Relaxed structures: Fm-3m Rb2S(111) on P3221 SiO2(10-10)

2 cells of Rb2S(111) on 2 of SiO2(10-10), with [10-1] along [0001]; the film is strained by +3.1% and −1.4% in the plane and −0.7% along its normal. The learned potential PET-MAD placed the film on the substrate, for up to three pairs of terminations. DFT then relaxed up to 6 Å on each side of the interface, with the rest of the substrate held and the rest of the film rigid, and the same atoms of each slab alone.

The interface (60 O, 20 Rb, 10 S and 30 Si atoms), relaxed in r2SCAN+rVV10:
120
Lattice="0 5.3827 0 -9.748 0 0 0 0 56" pbc="T T F"
O -8.764 3.945 7.307
O -3.89 3.945 7.307
O -6.995 0.761 7.545
O -2.122 0.761 7.545
Si -8.28 5.165 8.096
Si -3.406 5.165 8.096
Si -5.91 1.584 8.314
Si -1.036 1.584 8.314
O -9.342 1.032 8.402
O -4.468 1.032 8.402
O -6.19 2.802 9.258
O -1.316 2.802 9.258
O -7.778 4.863 9.66
O -2.904 4.863 9.66
Si -7.112 3.586 10.355
Si -2.238 3.586 10.355
O -8.122 2.469 10.93
O -3.248 2.469 10.93
O -6.176 4.16 11.542
O -1.302 4.16 11.542
O -5.216 1.18 12.065
O -0.342 1.18 12.065
Si -8.619 1.802 12.31
Si -3.745 1.802 12.31
Si -6.179 0 12.611
Si -1.305 0 12.611
O -7.656 0.604 12.837
O -2.782 0.604 12.837
O -8.641 2.984 13.405
O -3.767 2.984 13.405
O -5.636 4.779 14.003
O -0.762 4.779 14.003
Si -9.575 3.588 14.571
Si -4.701 3.588 14.571
O -5.636 2.398 15.139
O -0.762 2.398 15.139
O -8.641 4.193 15.737
O -3.767 4.193 15.737
O -7.656 1.19 16.306
O -2.782 1.19 16.306
Si -6.179 1.794 16.532
Si -1.305 1.794 16.532
Si -8.616 0 16.832
Si -3.742 0 16.832
O -5.219 0.604 17.058
O -0.345 0.604 17.058
O -6.204 2.984 17.626
O -1.33 2.984 17.626
O -8.073 4.779 18.224
O -3.199 4.779 18.224
Si -7.138 3.588 18.792
Si -2.264 3.588 18.792
O -8.073 2.398 19.36
O -3.199 2.398 19.36
O -6.204 4.193 19.959
O -1.33 4.193 19.959
O -5.219 1.19 20.527
O -0.345 1.19 20.527
Si -8.616 1.794 20.753
Si -3.742 1.794 20.753
Si -6.179 0 21.053
Si -1.305 0 21.053
O -7.656 0.604 21.279
O -2.782 0.604 21.279
O -8.641 2.984 21.847
O -3.767 2.984 21.847
O -5.662 4.76 22.445
O -0.703 4.807 22.441
Si -9.676 3.504 22.994
Si -4.756 3.536 22.983
O -5.683 2.244 23.317
O -1.044 2.433 23.477
O -8.786 3.839 24.307
O -3.97 4.06 24.282
O -7.768 1.084 24.465
O -3.026 1.083 24.562
Si -6.28 1.731 24.707
Si -1.64 1.824 24.866
O -0.585 0.646 25.32
Si -3.932 5.342 25.299
O -5.428 0.585 25.428
O -6.56 3.102 25.583
Si -8.792 0.837 25.697
Si -8.122 3.531 25.739
O -1.722 2.905 26.06
O -8.737 2.249 26.547
O -8.308 4.919 26.573
O -3.375 4.822 26.712
Si -2.853 3.319 27.233
O -4.009 2.272 27.327
Rb -6.106 3.688 28.389
Rb -0.349 0.943 28.643
S -1.983 3.65 29.16
Rb -4.008 0.964 29.724
S -7.211 1.006 29.982
Rb -8.703 3.679 30.976
Rb -2.314 3.644 32.962
Rb -6.951 0.963 33.161
S -3.805 0.959 34.155
S -8.679 3.65 34.155
Rb -0.578 0.955 35.252
Rb -5.452 3.647 35.252
Rb -3.788 0.955 37.483
Rb -8.662 3.647 37.483
S -0.556 0.959 38.579
S -5.43 3.65 38.579
Rb -7.077 0.955 39.675
Rb -2.203 3.647 39.675
Rb -0.539 0.955 41.906
Rb -5.413 3.647 41.906
S -7.054 0.959 43.002
S -2.18 3.65 43.002
Rb -3.827 0.955 44.098
Rb -8.701 3.647 44.098
Rb -7.012 0.958 46.326
Rb -2.138 3.649 46.326
S -3.788 0.963 47.462
S -8.662 3.655 47.462
Rb -0.54 0.96 48.596
Rb -5.414 3.651 48.596

The strained slab of Fm-3m Rb2S(111) alone (20 Rb and 10 S atoms), relaxed in r2SCAN+rVV10:
30
Lattice="0 5.3827 0 -9.748 0 0 0 0 33.6" pbc="T T F"
Rb -0.587 0.934 6.84
Rb -5.461 3.626 6.84
S -7.086 0.934 7.932
S -2.212 3.626 7.932
Rb -3.855 0.935 9.055
Rb -8.729 3.626 9.055
Rb -7.035 0.935 11.274
Rb -2.161 3.626 11.274
S -3.807 0.935 12.371
S -8.681 3.627 12.371
Rb -0.58 0.932 13.467
Rb -5.454 3.624 13.467
Rb -3.79 0.932 15.698
Rb -8.664 3.624 15.698
S -0.558 0.935 16.794
S -5.432 3.627 16.794
Rb -7.079 0.932 17.89
Rb -2.205 3.624 17.89
Rb -0.541 0.932 20.122
Rb -5.415 3.624 20.122
S -7.056 0.935 21.217
S -2.182 3.627 21.217
Rb -3.829 0.932 22.314
Rb -8.703 3.624 22.314
Rb -7.014 0.935 24.541
Rb -2.14 3.626 24.541
S -3.79 0.94 25.678
S -8.664 3.632 25.678
Rb -0.542 0.937 26.811
Rb -5.416 3.628 26.811

The interface (60 O, 20 Rb, 10 S and 30 Si atoms), relaxed in r2SCAN+rVV10:
120
Lattice="0 5.3827 0 -9.748 0 0 0 0 57.6" pbc="T T F"
O -5.275 4.505 6.717
O -0.401 4.505 6.717
Si -4.905 3.753 7.968
Si -0.031 3.753 7.968
O -5.613 2.419 8.51
O -0.739 2.419 8.51
O -8.673 4.196 9.064
O -3.799 4.196 9.064
O -7.62 1.178 9.654
O -2.746 1.178 9.654
Si -6.153 1.794 9.899
Si -1.279 1.794 9.899
Si -8.588 5.38 10.175
Si -3.714 5.38 10.175
O -5.193 0.599 10.406
O -0.319 0.599 10.406
O -6.186 2.972 11.002
O -1.312 2.972 11.002
O -8.052 4.76 11.559
O -3.178 4.76 11.559
Si -7.129 3.579 12.162
Si -2.255 3.579 12.162
O -8.072 2.396 12.726
O -3.198 2.396 12.726
O -6.204 4.193 13.327
O -1.33 4.193 13.327
O -5.219 1.19 13.895
O -0.345 1.19 13.895
Si -8.616 1.794 14.121
Si -3.742 1.794 14.121
Si -6.179 0 14.421
Si -1.305 0 14.421
O -7.656 0.604 14.647
O -2.782 0.604 14.647
O -8.641 2.984 15.215
O -3.767 2.984 15.215
O -5.636 4.779 15.813
O -0.762 4.779 15.813
Si -9.575 3.588 16.382
Si -4.701 3.588 16.382
O -5.636 2.398 16.95
O -0.762 2.398 16.95
O -8.641 4.193 17.548
O -3.767 4.193 17.548
O -7.656 1.19 18.116
O -2.782 1.19 18.116
Si -6.179 1.794 18.342
Si -1.305 1.794 18.342
Si -8.616 0 18.642
Si -3.742 0 18.642
O -5.219 0.604 18.868
O -0.345 0.604 18.868
O -6.204 2.984 19.436
O -1.33 2.984 19.436
O -8.073 4.779 20.034
O -3.199 4.779 20.034
Si -7.138 3.588 20.603
Si -2.264 3.588 20.603
O -8.073 2.398 21.171
O -3.199 2.398 21.171
O -6.204 4.193 21.769
O -1.33 4.193 21.769
O -5.219 1.19 22.337
O -0.345 1.19 22.337
Si -8.616 1.794 22.563
Si -3.742 1.794 22.563
Si -6.184 5.355 22.878
Si -1.313 5.356 22.875
O -7.65 0.618 23.111
O -2.777 0.618 23.11
O -8.568 3.054 23.614
O -3.681 3.061 23.606
O -5.757 4.579 24.237
O -0.902 4.574 24.235
Si -9.399 3.732 24.833
Si -4.499 3.742 24.833
O -4.835 2.322 25.692
O 0 2.313 25.694
O -8.663 4.869 25.72
O -3.754 4.879 25.717
Si -8.741 0.942 26.431
Si -3.852 0.927 26.476
O -7.262 1.504 26.47
O -2.383 1.496 26.622
Si -5.963 2.237 27.149
Si -1.061 2.262 27.221
O -4.925 1.038 27.666
O -9.741 1.068 27.688
O -6.102 3.602 27.805
O -1.191 3.664 27.801
Rb -0.367 5.008 30.355
Rb -5.178 2.701 30.567
S -8.439 2.453 31.705
S -3.543 5.302 31.764
Rb -1.875 2.544 32.805
Rb -6.81 5.214 32.784
Rb -8.48 2.533 35.042
Rb -3.608 5.237 35.059
S -1.962 2.541 36.152
S -6.836 5.232 36.152
Rb -5.189 2.537 37.249
Rb -0.315 5.229 37.249
Rb -1.978 2.538 39.48
Rb -6.852 5.229 39.48
S -5.211 2.541 40.575
S -0.337 5.232 40.575
Rb -8.438 2.537 41.672
Rb -3.564 5.229 41.672
Rb -5.228 2.538 43.903
Rb -0.354 5.229 43.903
S -8.46 2.541 44.999
S -3.586 5.232 44.999
Rb -1.939 2.537 46.095
Rb -6.813 5.229 46.095
Rb -8.503 2.54 48.323
Rb -3.629 5.231 48.323
S -1.978 2.546 49.459
S -6.853 5.237 49.459
Rb -5.227 2.542 50.593
Rb -0.353 5.233 50.593
